Relaxed surfaces of ThCuNiGe2 (I-4m2)

Miller indices refer to the conventional cell with roughly a = 4.2 Å, c = 9.8 Å. A slab's termination, or an adsorbate's site, needn't be the most stable one. Unless it was free, the lattice is the bulk crystal's, which may come from another functional.

A (103) slab (3 Cu, 6 Ge, 3 Ni and 3 Th atoms), relaxed in RPBE with the first 5 atoms held:
15
Lattice="4.203 0 0 -2.1015 8.0719 0 0 0 22.1817" pbc="T T F"
Cu 0 6.363 10.435
Ge 0 3.95 10.781
Th 2.101 1.507 11.091
Ge 2.101 7.135 11.4
Ni 2.101 4.722 11.747
Ge 0 7.087 8.065
Cu 2.102 1.439 8.171
Ge 0 2.546 8.523
Th 2.102 4.902 8.637
Ni 2.101 8.059 8.985
Cu 0.001 2.936 13.215
Th 0 6.126 13.519
Ge 0.001 0.407 13.696
Ni 2.102 1.503 13.77
Ge 2.103 3.92 14.1

A (103) slab (3 Cu, 6 Ge, 3 Ni and 3 Th atoms), relaxed in RPBE with the first 8 atoms held:
15
Lattice="4.203 0 0 -2.1015 8.0719 0 0 0 22.1817" pbc="T T F"
Ge 0 7.087 6.815
Cu 2.102 1.439 6.921
Ge 0 2.546 7.273
Th 2.102 4.902 7.387
Ni 2.101 8.059 7.735
Cu 0 6.363 9.185
Ge 0 3.95 9.531
Th 2.101 1.507 9.841
Ge 2.101 7.236 10.068
Ni 2.101 4.822 10.327
Cu 0.001 2.811 12.095
Th 0 6.07 12.179
Ge 0.001 0.311 12.478
Ni 2.102 1.412 12.507
Ge 2.103 3.869 12.67

A (103) slab (3 Cu, 6 Ge, 3 Ni and 3 Th atoms), relaxed in RPBE with the first 8 atoms held:
15
Lattice="4.203 0 0 -2.1015 8.0719 0 0 0 22.1817" pbc="T T F"
Ge 2.103 3.92 6.831
Ge 0.001 0.407 7.235
Ni 2.102 1.503 7.162
Th 0 6.126 7.412
Cu 0.001 2.936 7.717
Ni 2.101 4.722 9.185
Ge 2.101 7.135 9.531
Th 2.101 1.507 9.841
Ge 0 3.839 10.09
Cu 0 6.312 10.428
Ni 0 0.008 11.953
Th 2.102 4.896 12.24
Ge 0 2.557 12.429
Cu 2.102 1.447 12.757
Ge 0 7.089 12.798

A (103) slab with H added as an adsorbate (6 Cu, 12 Ge, 1 H, 6 Ni and 6 Th atoms), relaxed in RPBE with the first 16 atoms held:
31
Lattice="2.1015 8.0719 0 -8.4059 0 0 0 0 22.1817" pbc="T T F"
Ge -6.303 3.92 6.831
Ge -2.1 3.92 6.831
Ge -4.202 0.407 7.235
Ge 0.001 0.407 7.235
Ni -6.304 1.503 7.162
Ni -2.101 1.503 7.162
Th -4.203 6.126 7.412
Th 0 6.126 7.412
Cu -4.202 2.936 7.717
Cu 0.001 2.936 7.717
Ni -6.304 4.722 9.185
Ni -2.101 4.722 9.185
Ge -6.304 7.135 9.531
Ge -2.101 7.135 9.531
Th -6.304 1.507 9.841
Th -2.101 1.507 9.841
Ge -4.201 3.846 10.093
Ge -0.001 3.837 10.081
Cu 0.002 6.289 10.415
Cu -4.205 6.324 10.452
Ni -6.284 8.023 11.948
Ni -2.116 8.06 11.966
Th -6.33 4.858 12.265
Th -2.075 4.859 12.266
Ge -4.23 2.529 12.415
Ge 0.023 2.474 12.361
Ge -0.001 7.193 12.697
Cu -6.301 1.364 12.78
Cu -2.11 1.533 12.825
Ge -4.195 7 12.856
H -0.002 5.446 13.383

A (103) slab with H added as an adsorbate (6 Cu, 12 Ge, 1 H, 6 Ni and 6 Th atoms), relaxed in RPBE with the first 16 atoms held:
31
Lattice="2.1015 8.0719 0 -8.4059 0 0 0 0 22.1817" pbc="T T F"
Ge -4.203 7.087 6.815
Ge 0 7.087 6.815
Cu -6.304 1.439 6.921
Cu -2.101 1.439 6.921
Ge -4.203 2.546 7.273
Ge 0 2.546 7.273
Th -6.304 4.902 7.387
Th -2.101 4.902 7.387
Ni -6.304 8.059 7.735
Ni -2.102 8.059 7.735
Cu -4.203 6.363 9.185
Cu 0 6.363 9.185
Ge -4.203 3.95 9.531
Ge 0 3.95 9.531
Th -6.304 1.507 9.841
Th -2.101 1.507 9.841
Ge -6.305 7.22 10.071
Ge -2.103 7.25 10.054
Ni -2.102 4.85 10.296
Ni -6.303 4.801 10.374
Cu -4.242 2.932 12.022
Cu 0.043 2.909 12.051
Th -4.183 6.171 12.218
Th -0.019 6.171 12.219
Ge -4.216 0.434 12.41
Ge 0.018 0.396 12.445
Ni -6.303 1.517 12.528
Ni -2.095 1.455 12.534
Ge -2.095 3.884 12.525
Ge -6.306 3.992 12.78
H -2.1 5.437 13.445

A (103) slab with H added as an adsorbate (6 Cu, 12 Ge, 1 H, 6 Ni and 6 Th atoms), relaxed in RPBE with the first 16 atoms held:
31
Lattice="2.1015 8.0719 0 -8.4059 0 0 0 0 22.1817" pbc="T T F"
Ge -6.303 3.92 6.831
Ge -2.1 3.92 6.831
Ge -4.202 0.407 7.235
Ge 0.001 0.407 7.235
Ni -6.304 1.503 7.162
Ni -2.101 1.503 7.162
Th -4.203 6.126 7.412
Th 0 6.126 7.412
Cu -4.202 2.936 7.717
Cu 0.001 2.936 7.717
Ni -6.304 4.722 9.185
Ni -2.101 4.722 9.185
Ge -6.304 7.135 9.531
Ge -2.101 7.135 9.531
Th -6.304 1.507 9.841
Th -2.101 1.507 9.841
Ge 0.001 3.838 10.091
Ge -4.204 3.861 10.083
Cu 0.005 6.317 10.439
Cu -4.207 6.342 10.465
Ni -4.206 0.054 11.875
Ni 2.089 8.047 11.97
Th -6.308 4.882 12.247
Th -2.098 4.862 12.254
Ge 0.003 2.546 12.423
Ge -4.207 2.561 12.396
Cu -6.299 1.428 12.746
Cu -2.11 1.44 12.753
Ge -0.084 7.079 12.804
Ge -4.107 7.064 12.852
H -6.118 7.07 13.199

A (103) slab with CH3 added as an adsorbate (1 C, 6 Cu, 12 Ge, 3 H, 6 Ni and 6 Th atoms), relaxed in RPBE with the first 16 atoms held:
34
Lattice="2.1015 8.0719 0 -8.4059 0 0 0 0 22.1817" pbc="T T F"
Ge -4.203 7.087 6.815
Ge 0 7.087 6.815
Cu -6.304 1.439 6.921
Cu -2.101 1.439 6.921
Ge -4.203 2.546 7.273
Ge 0 2.546 7.273
Th -6.304 4.902 7.387
Th -2.101 4.902 7.387
Ni -6.304 8.059 7.735
Ni -2.102 8.059 7.735
Cu -4.203 6.363 9.185
Cu 0 6.363 9.185
Ge -4.203 3.95 9.531
Ge 0 3.95 9.531
Th -6.304 1.507 9.841
Th -2.101 1.507 9.841
Ge -6.305 7.236 10.047
Ge -2.103 7.232 10.057
Ni -6.305 4.839 10.385
Ni -2.101 4.805 10.369
Cu -4.169 2.897 12.013
Cu -0.027 2.901 11.987
Th -4.162 6.167 12.18
Th -0.036 6.164 12.183
Ge -0.008 0.386 12.409
Ge -4.191 0.392 12.454
Ni -6.303 1.462 12.5
Ni -2.097 1.497 12.515
Ge -6.303 3.882 12.639
Ge -2.097 3.954 12.767
C -6.334 4.881 14.487
H -5.445 5.493 14.725
H 1.184 5.508 14.697
H -6.356 4.051 15.206

A (103) slab with CH3 added as an adsorbate (1 C, 6 Cu, 12 Ge, 3 H, 6 Ni and 6 Th atoms), relaxed in RPBE with the first 16 atoms held:
34
Lattice="2.1015 8.0719 0 -8.4059 0 0 0 0 22.1817" pbc="T T F"
Ge -6.303 3.92 6.831
Ge -2.1 3.92 6.831
Ge -4.202 0.407 7.235
Ge 0.001 0.407 7.235
Ni -6.304 1.503 7.162
Ni -2.101 1.503 7.162
Th -4.203 6.126 7.412
Th 0 6.126 7.412
Cu -4.202 2.936 7.717
Cu 0.001 2.936 7.717
Ni -6.304 4.722 9.185
Ni -2.101 4.722 9.185
Ge -6.304 7.135 9.531
Ge -2.101 7.135 9.531
Th -6.304 1.507 9.841
Th -2.101 1.507 9.841
Ge -4.203 3.844 10.076
Ge 0.002 3.832 10.07
Cu -4.203 6.337 10.451
Cu 0.001 6.274 10.469
Ni -6.281 8.049 11.934
Ni -2.126 8.055 11.941
Th -6.269 4.846 12.227
Th -2.136 4.837 12.228
Ge -4.218 2.506 12.404
Ge 0.017 2.513 12.382
Cu -6.308 1.384 12.777
Cu -2.096 1.476 12.784
Ge -0.004 7.138 12.752
Ge -4.197 7.024 12.856
C 0.005 5.972 14.512
H -0.871 5.325 14.708
H 0.899 5.351 14.713
H -0.007 6.758 15.279
